Relaxed point defects in LaNaBe4N4 (I422)

Each is one defect in a periodic cell, named by the atoms that it adds and removes. Nearby atoms may have rearranged, and its site needn't be the most stable one. Unless it was free, the lattice is the bulk crystal's, which may come from another functional.

One N vacancy (Be32La8N31Na8), relaxed in r2SCAN:
79
Lattice="5.5622 5.5622 -7.1455 5.5622 5.5622 7.1455 5.5622 -5.5622 7.1455" pbc="T T T"
La 8.34 2.79 -3.566
Na 5.559 5.533 -3.541
N 6.504 1.847 -1.801
Be 4.863 2.082 -1.786
Be 6.269 3.487 -1.786
N 4.628 3.723 -1.772
N 7.408 4.627 -1.786
Be 9.046 4.859 -1.811
Be 7.64 6.265 -1.762
N 9.293 6.512 -1.786
La 5.571 0.001 0.003
Na 2.816 2.739 -0.034
Na 8.314 2.778 -0.032
La 5.571 5.559 -0.007
Be 10.369 3.467 1.696
N 3.714 -0.939 1.774
N 9.292 -0.921 1.797
Be 2.079 -0.705 1.782
Be 7.644 -0.7 1.786
Be 3.493 0.703 1.79
Be 9.054 0.71 1.786
N 7.423 0.948 1.775
N 1.851 0.964 1.805
N 4.643 1.826 1.778
N 10.211 1.867 1.786
Be 6.28 2.082 1.791
Be 4.842 3.464 1.773
N 6.487 3.731 1.783
N 9.307 4.632 1.768
Be 7.638 4.86 1.791
Be 9.047 6.275 1.783
N 7.405 6.495 1.799
N 10.169 7.424 1.795
Be 11.807 7.623 1.8
Be 10.425 9.061 1.781
N 12.074 9.268 1.79
Be 11.81 2.026 1.876
Na 5.579 -0.013 3.55
La 8.344 -2.772 3.569
La 8.373 2.791 3.595
Na 5.573 5.561 3.571
Na 11.083 5.598 3.607
La 2.858 2.738 3.665
N 6.506 -3.713 5.345
Be 4.865 -3.475 5.334
N 4.625 -1.832 5.317
N 6.515 1.856 5.344
Be 11.836 3.492 5.341
N 12.981 4.626 5.348
Be 7.645 6.272 5.342
Be 13.204 6.268 5.346
Be 6.273 -2.069 5.377
N 7.407 -0.924 5.37
Be 9.049 -0.701 5.372
Be 7.652 0.712 5.354
N 9.293 0.943 5.363
N 12.074 1.844 5.401
Be 4.879 2.098 5.359
Be 10.431 2.084 5.384
Be 6.28 3.499 5.359
N 4.637 3.734 5.374
N 10.192 3.725 5.373
N 7.414 4.633 5.359
Be 9.054 4.864 5.376
Be 14.618 4.871 5.364
N 9.286 6.505 5.359
N 14.849 6.512 5.355
La 5.572 -5.532 7.123
La 5.519 0.077 7.053
Na 8.342 2.792 7.147
Na 13.892 2.798 7.169
N 9.211 -0.999 8.929
Be 7.613 -0.73 8.932
Be 9.013 0.669 8.932
N 7.345 0.868 8.934
N 10.161 1.818 8.932
Be 11.818 2.065 8.941
Be 10.409 3.475 8.922
N 12.057 3.714 8.932
